Relaxed structures: R3c BiAlO3(11-20) on I-42d CuAlS2(110)

2 cells of BiAlO3(11-20) on 2 of CuAlS2(110), with [2-201] along [1-10]; the film is strained by −1.6% and −3.2% in the plane and +1.2% along its normal. The learned potential PET-MAD placed the film on the substrate, for up to three pairs of terminations. DFT then relaxed up to 6 Å on each side of the interface, with the rest of the substrate held and the rest of the film rigid, and the same atoms of each slab alone.

The interface (48 Al, 28 Bi, 20 Cu, 84 O and 40 S atoms), relaxed in r2SCAN+rVV10:
220
Lattice="4.3384 6.0726 0 -8.5 6.0726 0 0 0 50.4" pbc="T T F"
S -7.418 5.329 6.768
S -0.998 5.329 6.768
S -3.199 2.352 7.141
S -5.279 8.424 7.141
Al -1.331 3.421 7.689
Cu -5.635 6.247 7.678
Cu 0.784 6.247 7.678
Al -3.411 9.493 7.689
Cu -1.886 5.835 8.788
Cu -3.966 11.908 8.788
S 0.036 2.184 8.949
S -2.045 8.257 8.949
Al 2.129 3.019 8.97
S -4.165 5.283 9.041
S 2.254 5.283 9.041
Al 0.048 9.092 8.97
Cu -1.04 3.022 10.795
Al -5.267 6.083 10.836
Al 1.153 6.083 10.836
S -5.289 8.342 10.835
S 1.13 8.342 10.835
Cu -3.121 9.095 10.795
S -7.402 5.323 10.865
S -0.983 5.323 10.865
Al 0 0 12.708
S 0.008 2.257 12.733
Cu -4.25 3.036 12.708
Cu 2.169 3.036 12.708
S -4.214 5.333 12.684
S 2.205 5.333 12.684
Al -2.081 6.073 12.708
S -2.073 8.33 12.733
S -1.033 5.293 14.549
S -3.114 11.366 14.549
S -3.173 2.297 14.598
Al -1.04 3.036 14.574
Cu -5.29 6.073 14.574
Cu 1.129 6.073 14.574
S -5.254 8.37 14.598
Al -3.121 9.109 14.574
Cu 0 0 16.44
S 0.036 2.297 16.415
Al -4.25 3.036 16.44
Al 2.169 3.036 16.44
Cu -2.081 6.073 16.44
S -2.045 8.37 16.415
S -4.242 5.293 16.464
S 2.177 5.293 16.464
Cu -1.04 3.036 18.305
S -7.423 5.333 18.33
S -1.004 5.333 18.33
Al -5.29 6.073 18.305
Al 1.129 6.073 18.305
S -5.283 8.33 18.281
S 1.136 8.33 18.281
Cu -3.121 9.109 18.305
S -4.201 5.297 20.124
S 2.236 5.281 20.096
Al -2.103 6.118 20.144
Al 0.004 0.013 20.166
S 0.041 2.27 20.164
S -2.063 8.37 20.208
Cu -6.272 9.055 20.245
Cu 0.123 9.07 20.233
Cu 1.115 6.11 21.873
Al -1.069 3.024 21.968
S -7.459 5.332 22.049
S -1.052 5.311 22.002
Cu -5.242 6.005 22.02
S -3.154 2.285 22.142
S -5.209 8.286 22.122
Al -3.147 9.125 22.061
Cu -2.424 6.253 23.55
Cu 4.012 6.255 23.64
S 0.184 2.352 23.738
S 2.106 5.144 23.663
S -1.905 8.432 23.817
S -4.287 5.064 23.874
Al -5.952 8.94 24.236
Al -3.804 2.756 24.357
O -4.413 9.61 24.975
O 0.357 7.158 25.09
O -2.264 3.355 25.212
Bi 0.099 4.729 25.249
O -6.014 7.254 25.185
Bi -6.029 4.859 25.819
O 1.843 3.387 26.002
O -1.934 6.025 26.002
Bi -3.795 7.674 25.98
O -8.356 6.073 26.214
O -0.168 9.28 26.221
Bi -1.817 1.367 26.357
Al -2.98 4.548 26.394
Al -0.799 7.493 26.445
Al -7.251 7.711 26.443
Al -5.082 10.545 26.387
O -4.311 5.572 27.237
O -0.104 2.392 27.383
O -2.062 8.087 27.636
O -4.258 9.478 27.583
O 2.425 5.259 27.712
O 0.092 6.629 27.704
O -2.204 4.003 27.911
O -6.365 7.115 27.882
O -6.402 4.609 28.643
O -2.142 1.584 28.74
Al -0.91 3.023 28.94
Al -5.172 6.041 28.902
Al -2.964 9.069 28.914
Bi -8.138 6.026 29.041
Al 1.298 6.012 28.958
Bi -1.682 6.06 29.009
Bi -3.918 2.978 29.106
Bi -5.957 9.11 29.05
O 0.074 4.559 29.255
O -4.199 7.593 29.301
O -4.251 5.045 30.226
O -4.139 10.052 30.193
O 0.008 2.037 30.264
O 0.13 6.996 30.258
O -2.131 3.532 30.441
O -6.371 6.56 30.436
O 2.229 5.48 30.495
O -2.01 8.529 30.459
O 2.174 3.067 31.451
O -2.076 6.103 31.451
Bi -1.768 1.496 31.706
Bi -6.018 4.532 31.706
Al -3.041 4.537 31.703
Bi 0.399 4.533 31.701
Al -7.291 7.573 31.703
Bi -3.851 7.569 31.701
Al -0.872 7.573 31.7
Al -5.122 10.609 31.7
O 0.005 0.03 31.95
O -4.245 3.067 31.95
O 0.034 2.457 32.899
O -4.216 5.493 32.899
O 0.046 6.603 32.995
O -4.204 9.639 32.995
O 2.17 5.082 33.115
O -2.08 8.118 33.115
O -2.091 3.974 33.213
O -6.341 7.01 33.213
O -2.12 1.549 34.159
O -6.37 4.585 34.159
Bi -3.895 3.015 34.409
Al -0.916 3.018 34.409
Bi -8.145 6.051 34.409
Al -5.166 6.055 34.409
Bi -1.724 6.05 34.414
Al 1.253 6.055 34.412
Bi -5.974 9.086 34.414
Al -2.997 9.091 34.412
O 0.049 4.585 34.659
O -4.201 7.621 34.659
O 0.078 7.012 35.607
O -4.171 10.048 35.607
O 0.002 2.049 35.704
O -4.248 5.085 35.704
O -2.125 3.564 35.824
O -6.375 6.6 35.824
O 2.203 5.492 35.922
O -2.047 8.528 35.922
O 2.174 3.067 36.868
O -2.076 6.103 36.868
Bi -1.768 1.496 37.123
Bi -6.018 4.532 37.123
Al -3.041 4.537 37.12
Bi 0.399 4.533 37.118
Al -7.291 7.573 37.12
Bi -3.851 7.569 37.118
Al -0.872 7.573 37.118
Al -5.122 10.609 37.118
O 0.005 0.03 37.367
O -4.245 3.067 37.367
O 0.034 2.457 38.316
O -4.216 5.493 38.316
O 0.026 6.566 38.409
O -4.224 9.602 38.409
O -2.056 3.996 38.608
O 2.152 5.053 38.566
O -6.306 7.032 38.608
O -2.098 8.089 38.566
O -2.095 1.511 39.481
O -6.346 4.547 39.481
Bi -3.943 2.998 39.735
Bi -8.193 6.034 39.735
Bi -1.754 6.007 39.795
Bi -6.004 9.043 39.795
Al -0.915 2.983 39.879
Al -5.165 6.019 39.879
Al 1.263 6.032 39.891
Al -2.987 9.069 39.891
O -0.014 4.616 40.231
O -4.264 7.652 40.231
O 0.145 7.144 40.928
O -4.105 10.18 40.928
O -2.257 3.402 41.134
O -6.507 6.439 41.134
O -0.013 2.08 41.261
O -4.263 5.117 41.261
O 2.243 5.567 41.445
O -2.007 8.603 41.445
O -1.836 5.932 42.274
O -6.086 8.968 42.274
Al -3.016 4.375 42.439
Al -7.266 7.412 42.439
Al -0.757 7.629 42.408
Al -5.007 10.665 42.408
Bi -1.946 1.478 42.685
Bi -6.196 4.514 42.685
Bi -0.073 4.709 42.879
Bi -4.323 7.745 42.879
O -0.137 0.17 43.006
O -4.387 3.207 43.006
O 0.254 6.696 43.595
O -3.996 9.732 43.595
O -1.828 3.783 43.694
O -6.078 6.819 43.694

The strained slab of R3c BiAlO3(11-20) alone (28 Al, 28 Bi and 84 O atoms), relaxed in r2SCAN+rVV10:
140
Lattice="4.3384 6.0726 0 -8.5 6.0726 0 0 0 32" pbc="T T F"
O -3.836 9.892 6.675
O -1.924 3.761 6.769
O 2.215 5.601 6.838
O -6.128 6.587 6.829
O -1.984 6.365 7.375
Bi -4.248 7.877 7.437
O -6.229 9.027 7.539
Bi -2.03 1.825 7.649
Bi 0.559 4.517 7.658
Bi -6.326 4.647 7.683
O 0.273 8.546 7.686
Al -5.07 10.704 7.81
Al -2.668 4.831 7.962
Al -7.13 7.487 8.089
O -8.13 5.909 8.237
Al -0.891 7.391 8.216
O -4.099 5.384 8.916
O 0.199 2.469 9.027
O 0.111 6.249 9.137
O -4.171 9.345 9.188
O -1.97 3.991 9.427
O 2.315 4.915 9.366
O -6.13 7.061 9.502
O -1.788 8.086 9.518
O -2.089 1.517 10.179
O -6.347 4.572 10.199
Al -0.81 2.957 10.538
Al -5.018 5.99 10.495
Bi -3.825 3.017 10.6
Al 1.354 5.967 10.56
Al -2.911 8.989 10.594
Bi -5.922 9.07 10.602
Bi -8.069 5.971 10.701
Bi -1.681 5.999 10.766
O 0.155 4.5 10.977
O -3.993 7.463 10.972
O -4.181 4.973 11.848
O 0.158 7.002 11.765
O -4.064 10.012 11.801
O 0.046 1.977 11.894
O -2.077 3.49 12.01
O 2.305 5.49 12.119
O -6.298 6.504 12.054
O -1.949 8.525 12.165
O -1.998 6.06 13.081
O -6.248 9.096 13.081
Bi -1.69 1.452 13.336
Bi -5.94 4.488 13.336
Al -2.963 4.493 13.333
Bi 0.477 4.489 13.331
Al -7.213 7.529 13.333
Bi -3.773 7.525 13.331
Al -0.794 7.529 13.331
Al -5.044 10.565 13.331
O -4.167 3.023 13.58
O -8.417 6.059 13.58
O 0.113 2.413 14.529
O -4.138 5.45 14.529
O 0.125 6.559 14.626
O -4.125 9.595 14.626
O 2.248 5.038 14.746
O -2.002 8.074 14.746
O -2.013 3.93 14.843
O -6.263 6.966 14.843
O -2.042 1.505 15.79
O -6.292 4.541 15.79
Bi -3.817 2.971 16.04
Al -0.838 2.975 16.04
Bi -8.067 6.007 16.04
Al -5.088 6.011 16.04
Bi -1.646 6.006 16.045
Al 1.332 6.011 16.042
Bi -5.896 9.043 16.045
Al -2.918 9.047 16.042
O 0.127 4.541 16.289
O -4.123 7.577 16.289
O 0.157 6.968 17.238
O -4.093 10.004 17.238
O 0.08 2.005 17.335
O -4.17 5.041 17.335
O -2.046 3.52 17.454
O -6.296 6.556 17.454
O 2.281 5.448 17.552
O -1.969 8.484 17.552
O -1.998 6.06 18.498
O -6.248 9.096 18.498
Bi 0.477 4.489 18.748
Bi -3.773 7.525 18.748
Al -0.794 7.529 18.748
Al -5.044 10.565 18.748
Bi -1.69 1.452 18.753
Bi -5.94 4.488 18.753
Al -2.963 4.493 18.751
Al -7.213 7.529 18.751
O -4.167 3.023 18.998
O -8.417 6.059 18.998
O 0.113 2.413 19.947
O -4.138 5.45 19.947
O 0.105 6.522 20.039
O -4.145 9.558 20.039
O -1.978 3.952 20.238
O 2.23 5.009 20.197
O -6.228 6.988 20.238
O -2.02 8.046 20.197
O -2.017 1.467 21.112
O -6.267 4.503 21.112
Bi -3.865 2.954 21.366
Bi -8.115 5.99 21.366
Bi -1.676 5.963 21.425
Bi -5.926 8.999 21.425
Al -0.836 2.939 21.509
Al -5.086 5.975 21.509
Al 1.342 5.989 21.521
Al -2.908 9.025 21.521
O 0.064 4.572 21.862
O -4.186 7.608 21.862
O 0.223 7.1 22.559
O -4.027 10.136 22.559
O -2.179 3.359 22.765
O -6.429 6.395 22.765
O 0.065 2.036 22.892
O -4.185 5.073 22.892
O 2.321 5.523 23.075
O -1.929 8.559 23.075
O -1.758 5.888 23.905
O -6.008 8.924 23.905
Al -0.678 7.585 24.039
Al -4.928 10.621 24.039
Al -2.938 4.332 24.069
Al -7.188 7.368 24.069
Bi -1.868 1.434 24.316
Bi -6.118 4.47 24.316
Bi 0.005 4.665 24.509
Bi -4.245 7.701 24.509
O -0.058 0.127 24.636
O -4.308 3.163 24.636
O 0.333 6.652 25.226
O -3.918 9.688 25.226
O -1.75 3.739 25.325
O -6 6.776 25.325

The interface (48 Al, 28 Bi, 20 Cu, 84 O and 40 S atoms), relaxed in r2SCAN+rVV10:
220
Lattice="4.3384 6.0726 0 -8.5 6.0726 0 0 0 50.4" pbc="T T F"
S -7.418 5.329 6.521
S -0.998 5.329 6.521
S -3.199 2.352 6.893
S -5.279 8.424 6.893
Al -1.331 3.421 7.442
Cu -5.635 6.247 7.431
Cu 0.784 6.247 7.431
Al -3.411 9.493 7.442
Cu -1.886 5.835 8.541
Cu -3.966 11.908 8.541
S 0.036 2.184 8.702
Al 2.129 3.019 8.723
S -2.045 8.257 8.702
Al 0.048 9.092 8.723
S -4.165 5.283 8.793
S 2.254 5.283 8.793
Cu -1.04 3.022 10.548
Cu -3.121 9.095 10.548
S -7.402 5.323 10.618
S -0.983 5.323 10.618
Al -5.267 6.083 10.589
Al 1.153 6.083 10.589
S -5.289 8.342 10.588
S 1.13 8.342 10.588
S -4.214 5.333 12.437
S 2.205 5.333 12.437
Al 0 0 12.461
S 0.008 2.257 12.486
Cu -4.25 3.036 12.461
Cu 2.169 3.036 12.461
Al -2.081 6.073 12.461
S -2.073 8.33 12.486
Al -1.04 3.036 14.327
S -1.033 5.293 14.302
Cu -5.29 6.073 14.327
Cu 1.129 6.073 14.327
Al -3.121 9.109 14.327
S -3.114 11.366 14.302
S -3.173 2.297 14.351
S -5.254 8.37 14.351
Cu 0 0 16.193
S 0.036 2.297 16.168
Al -4.25 3.036 16.193
Al 2.169 3.036 16.193
S -4.242 5.293 16.217
S 2.177 5.293 16.217
Cu -2.081 6.073 16.193
S -2.045 8.37 16.168
S -5.283 8.33 18.034
S 1.136 8.33 18.034
Cu -1.04 3.036 18.058
S -7.423 5.333 18.083
S -1.004 5.333 18.083
Al -5.29 6.073 18.058
Al 1.129 6.073 18.058
Cu -3.121 9.109 18.058
S 0.021 2.249 19.922
Cu -4.246 3.05 19.921
Cu 2.171 3.044 19.916
S -4.216 5.339 19.901
S 2.201 5.332 19.91
Al -2.08 6.076 19.93
Al -4.16 12.133 19.936
S -2.062 8.337 19.952
Al -1.037 3.034 21.748
S -3.158 2.268 21.786
S -1.033 5.291 21.776
Cu 1.131 6.046 21.819
Cu -5.291 6.061 21.804
S -5.236 8.37 21.792
Al -3.109 9.107 21.802
S -3.118 11.369 21.795
S 0.121 2.282 23.543
S -4.244 5.241 23.64
Al 0.103 9.061 23.625
Al -6.23 9.227 23.614
Cu 4.274 6.037 23.677
Cu -2.13 6.059 23.656
S -2.075 8.363 23.672
S 2.101 5.39 23.761
O 0.797 8.501 25.13
O -5.574 8.628 25.105
O -1.037 5.418 25.351
O -3.23 11.373 25.37
Bi -1.23 3.239 25.925
Bi -5.613 6.182 25.861
Bi 1.072 6.03 26.266
Bi -3.133 9.117 26.492
Al 2.094 3.062 26.622
Al -2.135 6.094 26.65
O -7.367 7.549 26.6
O -1.311 7.813 26.647
Al 0.036 9.141 26.644
Al -0.064 0.048 26.668
O -3.027 4.439 26.66
O 2.938 4.785 26.703
O 0.592 3.943 27.257
O -5.592 4.23 27.271
O -1.271 1.202 27.438
O -3.575 6.884 27.455
O -5.496 8.612 28.037
O -1.249 5.596 28.107
O 0.798 8.506 28.126
O -3.422 11.572 28.162
O -2.985 9.053 28.813
O 1.252 5.969 28.881
Bi 1.044 1.472 29.14
Bi -3.153 4.527 29.123
Al -6.435 4.607 29.126
Al -0.038 4.633 29.105
Al -4.29 7.628 29.07
Al 2.153 7.612 29.062
Bi 3.113 4.601 29.219
O -1.286 3.233 29.301
O -5.545 6.251 29.331
Bi -1.109 7.612 29.256
O -0.953 0.681 30.285
O -0.893 9.778 30.289
O 1.161 3.858 30.403
O -3.075 6.922 30.416
O -5.076 8.564 30.528
O -0.834 5.533 30.555
O 1.181 8.1 30.681
O -3.067 11.136 30.703
O -3.08 4.508 31.594
O -7.33 7.544 31.594
Bi -1.305 3.042 31.844
Al 2.135 3.039 31.846
Bi -5.555 6.079 31.844
Al -2.115 6.075 31.846
Bi 0.862 6.08 31.849
Al 4.304 6.075 31.844
Bi -3.388 9.116 31.849
Al 0.054 9.111 31.844
O -0.911 7.545 32.093
O -5.161 10.581 32.093
O -0.94 5.118 33.042
O -5.191 8.154 33.042
O -0.953 0.972 33.139
O -5.202 4.008 33.139
O -3.076 2.493 33.258
O -7.326 5.53 33.258
O 1.185 3.602 33.356
O -3.065 6.638 33.356
O 1.214 6.026 34.303
O -3.036 9.062 34.303
Bi 0.818 1.525 34.558
Bi -3.432 4.561 34.558
Al 0.01 4.557 34.552
Bi 2.989 4.56 34.553
Al -4.24 7.593 34.552
Bi -1.261 7.597 34.553
Al 2.179 7.593 34.555
Al -2.071 10.629 34.555
O -0.955 2.99 34.802
O -5.205 6.027 34.802
O -0.908 5.527 35.848
O 3.354 6.636 35.751
O -5.158 8.563 35.848
O -0.896 9.672 35.751
O 1.218 4.011 35.967
O -3.032 7.048 35.967
O 1.229 8.156 36.065
O -3.021 11.192 36.065
O -3.08 4.508 37.011
O -7.33 7.544 37.011
Bi -1.305 3.042 37.261
Al 2.135 3.039 37.264
Bi -5.555 6.079 37.261
Al -2.115 6.075 37.264
Bi 0.862 6.08 37.266
Al 4.304 6.075 37.261
Bi -3.388 9.116 37.266
Al 0.054 9.111 37.261
O -0.911 7.545 37.511
O -5.161 10.581 37.511
O -0.94 5.118 38.459
O -5.191 8.154 38.459
O -0.915 0.989 38.599
O -5.165 4.026 38.599
O -3.051 2.501 38.657
O -7.301 5.537 38.657
O 1.144 3.551 38.782
O -3.106 6.587 38.782
O 1.241 6.008 39.612
O -3.009 9.044 39.612
Bi 0.836 1.59 39.912
Bi -3.414 4.626 39.912
Al 0.03 4.576 40.004
Bi 3.045 4.617 39.962
Al -4.22 7.612 40.004
Al 2.173 7.596 39.996
Bi -1.205 7.653 39.962
Al -2.077 10.632 39.996
O -0.983 3.013 40.333
O -5.233 6.05 40.333
O -0.865 5.634 41.184
O -5.115 8.67 41.184
O 3.261 6.656 41.278
O 1.019 7.999 41.332
O -0.989 9.693 41.278
O -3.231 11.036 41.332
O 1.202 4.064 41.45
O -3.048 7.1 41.45
O -3.066 4.496 42.425
O -7.316 7.532 42.425
Al -2 6.087 42.502
Al 0.126 9.015 42.515
Al -6.25 9.123 42.502
Al -4.124 12.051 42.515
Bi -1.32 3.206 42.947
Bi -5.57 6.243 42.947
Bi 0.821 6.303 42.956
O -0.983 7.592 43.005
Bi -3.429 9.339 42.956
O -5.233 10.628 43.005
O -1.007 5.166 43.785
O -5.257 8.202 43.785
O -3.078 2.389 43.878
O -7.328 5.426 43.878

The strained slab of R3c BiAlO3(11-20) alone (28 Al, 28 Bi and 84 O atoms), relaxed in r2SCAN+rVV10:
140
Lattice="4.3384 6.0726 0 -8.5 6.0726 0 0 0 32" pbc="T T F"
O -0.868 5.371 6.691
O -5.118 8.408 6.691
O 1.165 8.194 6.764
O -3.086 11.231 6.764
O -3.148 4.548 7.533
O -7.398 7.584 7.533
Bi -1.326 3.253 7.585
Bi 0.869 6.247 7.628
Bi -5.577 6.289 7.585
Bi -3.382 9.284 7.628
Al -4.16 3.044 8.041
Al -2.034 5.96 8.027
Al -8.411 6.08 8.041
Al -6.284 8.996 8.027
O -0.898 7.511 8.121
O -5.148 10.547 8.121
O -0.974 1.022 9.084
O -5.224 4.058 9.083
O 1.073 3.6 9.25
O -1.179 4.931 9.23
O -3.177 6.637 9.25
O -5.429 7.967 9.23
O -3.058 2.586 9.38
O -7.308 5.622 9.38
O 1.178 6.038 10.188
O -3.072 9.074 10.188
Al 0.004 4.541 10.547
Al -4.246 7.577 10.547
Al 2.197 7.599 10.542
Al -2.052 10.636 10.541
Bi 0.885 1.576 10.57
Bi -3.365 4.612 10.57
Bi 3.018 4.615 10.636
Bi -1.232 7.652 10.636
O -0.936 2.955 10.943
O -5.186 5.992 10.943
O 3.314 6.562 11.754
O -0.936 9.598 11.754
O 1.261 4.011 11.935
O -0.873 5.53 11.888
O -2.989 7.047 11.935
O -5.123 8.566 11.888
O 1.217 8.107 12.096
O -3.033 11.144 12.096
O -3.079 4.497 13.038
O -7.329 7.533 13.038
Bi -1.304 3.031 13.288
Al 2.136 3.027 13.29
Bi -5.554 6.067 13.288
Al -2.114 6.064 13.29
Bi 0.863 6.068 13.293
Al 4.306 6.064 13.288
Bi -3.387 9.104 13.293
Al 0.056 9.1 13.288
O -0.91 7.534 13.537
O -5.16 10.57 13.537
O -0.939 5.107 14.486
O -5.189 8.143 14.486
O -0.951 0.961 14.583
O -5.201 3.997 14.583
O -3.075 2.482 14.703
O -7.325 5.518 14.703
O 1.187 3.59 14.8
O -3.064 6.627 14.8
O 1.215 6.015 15.747
O -3.035 9.051 15.747
Bi 0.819 1.514 16.002
Al 0.011 4.545 15.997
Bi 2.99 4.549 15.997
Bi -3.431 4.55 16.002
Al -4.239 7.582 15.997
Bi -1.259 7.585 15.997
Al 2.18 7.582 15.999
Al -2.07 10.618 15.999
O -0.954 2.979 16.246
O -5.204 6.016 16.246
O 3.355 6.625 17.195
O -0.895 9.661 17.195
O -0.907 5.515 17.292
O -5.157 8.552 17.292
O 1.22 4 17.411
O -3.03 7.037 17.411
O 1.231 8.145 17.509
O -3.019 11.181 17.509
O -3.079 4.497 18.455
O -7.329 7.533 18.455
Bi -1.304 3.031 18.705
Al 2.136 3.027 18.708
Bi -5.554 6.067 18.705
Al -2.114 6.064 18.708
Bi 0.863 6.068 18.71
Al 4.306 6.064 18.705
Bi -3.387 9.104 18.71
Al 0.056 9.1 18.705
O -0.91 7.534 18.955
O -5.16 10.57 18.955
O -0.939 5.107 19.904
O -5.189 8.143 19.904
O -0.914 0.978 20.043
O -5.164 4.014 20.043
O -3.05 2.489 20.101
O -7.3 5.526 20.101
O 1.146 3.54 20.226
O -3.104 6.576 20.226
O 1.242 5.997 21.056
O -3.008 9.033 21.056
Bi 0.837 1.578 21.356
Bi -3.413 4.615 21.356
Al 0.031 4.564 21.448
Bi 3.046 4.605 21.406
Al -4.219 7.601 21.448
Bi -1.204 7.641 21.406
Al 2.175 7.585 21.441
Al -2.075 10.621 21.441
O -0.982 3.002 21.777
O -5.231 6.038 21.777
O -0.864 5.623 22.628
O -5.114 8.659 22.628
O 3.262 6.645 22.722
O -0.988 9.681 22.722
O 1.02 7.988 22.776
O -3.23 11.024 22.776
O 1.203 4.052 22.894
O -3.047 7.088 22.894
O -3.064 4.484 23.869
Al -1.999 6.076 23.946
O -7.314 7.521 23.869
Al -6.248 9.112 23.946
Al 0.127 9.004 23.959
Al -4.123 12.04 23.959
Bi -1.319 3.195 24.391
Bi -5.569 6.231 24.391
Bi 0.823 6.292 24.4
O -0.981 7.581 24.449
Bi -3.428 9.328 24.4
O -5.231 10.617 24.449
O -1.005 5.154 25.229
O -5.255 8.191 25.229
O -3.077 2.378 25.322
O -7.327 5.414 25.322

The interface (48 Al, 28 Bi, 20 Cu, 84 O and 40 S atoms), relaxed in r2SCAN+rVV10:
220
Lattice="4.3384 6.0726 0 -8.5 6.0726 0 0 0 50.4" pbc="T T F"
S -7.418 5.329 6.506
S -0.998 5.329 6.506
S -3.199 2.352 6.879
S -5.279 8.424 6.879
Al -1.331 3.421 7.428
Cu -5.635 6.247 7.417
Cu 0.784 6.247 7.417
Al -3.411 9.493 7.428
Cu -1.886 5.835 8.527
Cu -3.966 11.908 8.527
S 0.036 2.184 8.688
Al 2.129 3.019 8.709
S -2.045 8.257 8.688
Al 0.048 9.092 8.709
S -4.165 5.283 8.779
S 2.254 5.283 8.779
Cu -1.04 3.022 10.534
Cu -3.121 9.095 10.534
S -7.402 5.323 10.603
S -0.983 5.323 10.603
Al -5.267 6.083 10.575
Al 1.153 6.083 10.575
S -5.289 8.342 10.574
S 1.13 8.342 10.574
Al 0 0 12.447
Cu -4.25 3.036 12.447
Cu 2.169 3.036 12.447
S -4.214 5.333 12.422
S 2.205 5.333 12.422
Al -2.081 6.073 12.447
S 0.008 2.257 12.471
S -2.073 8.33 12.471
S -3.173 2.297 14.337
Al -1.04 3.036 14.312
S -1.033 5.293 14.288
Cu -5.29 6.073 14.312
Cu 1.129 6.073 14.312
S -5.254 8.37 14.337
Al -3.121 9.109 14.312
S -3.114 11.366 14.288
Cu 0 0 16.178
S 0.036 2.297 16.153
Al -4.25 3.036 16.178
Al 2.169 3.036 16.178
S -4.242 5.293 16.203
S 2.177 5.293 16.203
Cu -2.081 6.073 16.178
S -2.045 8.37 16.153
Cu -1.04 3.036 18.044
Al -5.29 6.073 18.044
Al 1.129 6.073 18.044
S -5.283 8.33 18.019
S 1.136 8.33 18.019
Cu -3.121 9.109 18.044
S -7.423 5.333 18.068
S -1.004 5.333 18.068
S -0.004 2.241 19.92
S -4.193 5.334 19.881
S 2.218 5.299 19.867
Al -2.044 6.07 19.933
Al 4.332 6.063 19.922
S -2.087 8.33 19.907
Cu -6.341 9.068 19.936
Cu 0.079 9.106 19.919
Cu -5.408 6.183 21.61
S -0.85 5.265 21.703
Al -3.242 9.12 21.682
S -3.164 2.268 21.794
Al -1.043 3.025 21.77
Cu 1.336 6.054 21.844
S -3.145 11.356 21.776
S -5.362 8.429 21.931
Cu -2.182 5.885 23.333
S -4.33 5.295 23.41
S -2.094 8.179 23.358
Al -0.039 9.132 23.515
S 0.032 2.36 23.6
Al 2.065 3.291 23.753
S 2.465 5.496 23.766
Cu -3.811 11.193 24.117
O 0.17 8.752 25.211
O -2.395 10.5 25.306
O -2.218 6.04 25.505
O -6.26 9.053 25.487
Bi -4.521 5.231 26.003
Bi -1.956 8.105 26.143
O -1.894 3.507 26.313
O -6.194 6.634 26.438
Bi -0.115 2.211 26.471
Bi 2.225 5.104 26.627
Al -1.171 5.182 26.697
Al 1.081 8.298 26.705
O 0.006 6.694 26.767
Al -5.342 8.211 26.818
Al -3.031 11.189 26.802
O -4.38 9.872 26.958
O 0.266 4.167 27.483
O -3.977 7.29 27.58
O -1.989 1.427 27.761
O -8.35 6.216 27.86
O -4.109 3.095 27.985
O -1.94 5.618 28.247
O -2.074 10.613 28.183
O -6.277 8.681 28.25
O 2.313 5.085 28.985
O -1.928 8.102 29.077
Al -3.171 6.703 29.197
Al 3.252 6.707 29.247
Al 1.123 3.613 29.345
Bi -6.565 6.612 29.339
Bi -0.196 6.737 29.343
Bi -4.325 9.723 29.339
Al -1.005 9.699 29.293
Bi -2.39 3.682 29.381
O 0.043 2.127 29.538
O -4.14 5.136 29.58
O 0.16 4.631 30.546
O -4.108 7.647 30.544
O -4.076 11.805 30.488
O 0.148 8.781 30.564
O -1.965 6.13 30.759
O 2.268 7.23 30.756
O -6.248 9.194 30.795
O -1.961 10.267 30.832
O -1.999 3.579 31.761
O -6.249 6.615 31.761
Bi -0.224 2.113 32.011
Bi -4.474 5.149 32.011
Al -1.034 5.146 32.014
Bi 1.943 5.15 32.016
Al -5.284 8.182 32.014
Bi -2.307 8.187 32.016
Al 1.135 8.182 32.011
Al -3.115 11.218 32.011
O 0.17 6.616 32.261
O -4.08 9.652 32.261
O 0.141 4.189 33.209
O -4.109 7.225 33.209
O -4.121 3.079 33.306
O -8.371 6.116 33.306
O -1.995 1.564 33.426
O -6.245 4.6 33.426
O -1.984 5.709 33.523
O -6.234 8.745 33.523
O 2.295 5.097 34.47
O -1.955 8.133 34.47
Bi -2.351 3.632 34.725
Al 1.091 3.627 34.72
Bi -6.601 6.668 34.725
Al -3.159 6.664 34.72
Bi -0.18 6.667 34.72
Al 3.26 6.664 34.722
Bi -4.43 9.704 34.72
Al -0.99 9.7 34.722
O 0.126 2.061 34.969
O -4.124 5.098 34.969
O 0.185 8.743 35.918
O -4.065 11.78 35.918
O 0.173 4.597 36.015
O -4.077 7.634 36.015
O -1.95 6.119 36.135
O -6.201 9.155 36.135
O 2.31 7.227 36.232
O -1.94 10.263 36.232
O -1.999 3.579 37.179
O -6.249 6.615 37.179
Bi -0.224 2.113 37.429
Bi -4.474 5.149 37.429
Al -1.034 5.146 37.431
Bi 1.943 5.15 37.434
Al -5.284 8.182 37.431
Bi -2.307 8.187 37.434
Al 1.135 8.182 37.429
Al -3.115 11.218 37.429
O 0.17 6.616 37.678
O -4.08 9.652 37.678
O 0.141 4.189 38.627
O -4.109 7.225 38.627
O -4.129 3.128 38.689
O -8.379 6.164 38.689
O -2.005 1.595 38.877
O -6.255 4.631 38.877
O -1.981 5.708 38.977
O -6.231 8.744 38.977
O 2.247 5.146 39.872
O -2.003 8.182 39.872
Bi -2.343 3.624 40.118
Bi -0.176 6.644 40.117
Bi -6.593 6.66 40.118
Bi -4.426 9.68 40.117
Al 1.087 3.655 40.162
Al -3.163 6.691 40.162
Al 3.235 6.687 40.177
Al -1.015 9.723 40.177
O 0.156 2.056 40.449
O -4.094 5.092 40.449
O 0.152 8.734 41.232
O -4.098 11.77 41.232
O 0.03 4.623 41.255
O -4.22 7.659 41.255
O 2.286 3.202 41.699
O -1.964 6.238 41.699
O 2.314 7.319 41.797
O -1.936 10.355 41.797
Al -0.869 5.06 42.74
Al -5.119 8.097 42.74
O -2.248 3.794 42.759
O -6.498 6.83 42.759
Al 0.941 8.239 42.764
Al -3.309 11.276 42.764
Bi 0.009 1.98 42.917
Bi -4.241 5.016 42.917
Bi 2.004 5.178 43.098
O 0.215 6.595 43.144
Bi -2.246 8.214 43.098
O -4.035 9.631 43.144
O 0.214 4.136 43.906
O 4.102 6.111 43.915
O -4.036 7.173 43.906
O -0.148 9.147 43.915
